Relaxed structures from a DFT study of gaseous Zr(NMe2)4; name: tetrakis(dimethylamido)zirconium (TDMAZ)

They can include metastable forms and fragments. An ion may have rearranged or come apart. Learned potentials proposed many of the starting structures.

The cation of Zr(NMe2)4 (8 C, 24 H, 4 N and 1 Zr atoms, charge +1, doublet), relaxed in ωB97X-D3(BJ):
37
pbc="F F F"
Zr 0.256 -0.077 0.177
C -2.851 0.224 -0.831
N -1.491 0.605 -1.121
C -1.327 1.409 -2.305
H -3.441 1.129 -0.595
H -3.318 -0.242 -1.717
H -2.889 -0.463 0.024
H -1.57 0.798 -3.195
H -0.298 1.777 -2.393
H -2.028 2.262 -2.294
C 2.186 -1.957 -1.611
N 0.982 -1.625 -0.871
C 0.022 -2.723 -0.811
H 1.958 -2.196 -2.665
H 2.895 -1.117 -1.592
H 2.692 -2.834 -1.169
H -0.881 -2.423 -0.241
H 0.439 -3.613 -0.307
H -0.319 -3.022 -1.818
C 1.841 2.472 1.327
N 1.468 1.515 0.299
C 2.189 1.708 -0.954
H 1.3 2.266 2.261
H 1.612 3.507 1.014
H 2.922 2.417 1.545
H 1.878 0.954 -1.705
H 1.991 2.704 -1.39
H 3.28 1.6 -0.826
C -1.139 0.644 2.534
N -0.646 -0.571 1.895
C -0.919 -1.779 2.653
H -0.925 1.533 1.904
H -2.234 0.614 2.68
H -0.664 0.825 3.515
H -0.503 -2.657 2.139
H -0.462 -1.729 3.657
H -2.006 -1.936 2.785

The anion of Zr(NMe2)4 (8 C, 24 H, 4 N and 1 Zr atoms, charge -1, doublet), relaxed in ωB97X-D3(BJ):
37
pbc="F F F"
Zr -0.004 -0.001 -0.002
C -2.636 0.648 -1.75
N -1.212 0.752 -1.591
C -0.586 1.286 -2.775
H -3.124 1.637 -1.929
H -2.935 -0.003 -2.608
H -3.092 0.22 -0.84
H -0.773 0.669 -3.686
H 0.507 1.349 -2.636
H -0.941 2.317 -3.019
C 1.633 -2.488 -1.237
N 0.522 -2.018 -0.457
C -0.386 -3.089 -0.132
H 1.323 -2.96 -2.201
H 2.309 -1.65 -1.485
H 2.244 -3.255 -0.702
H -1.236 -2.705 0.46
H 0.097 -3.89 0.477
H -0.808 -3.594 -1.034
C 2.85 1.448 0.379
N 1.451 1.558 0.074
C 1.031 2.936 0.01
H 3.147 0.386 0.44
H 3.125 1.925 1.351
H 3.5 1.926 -0.393
H -0.048 2.997 -0.216
H 1.206 3.492 0.961
H 1.562 3.509 -0.788
C -1.855 0.392 2.609
N -0.769 -0.295 1.968
C -0.052 -1.134 2.895
H -2.381 1.038 1.885
H -2.614 -0.306 3.039
H -1.522 1.043 3.454
H 0.782 -1.646 2.383
H 0.379 -0.567 3.755
H -0.696 -1.93 3.34
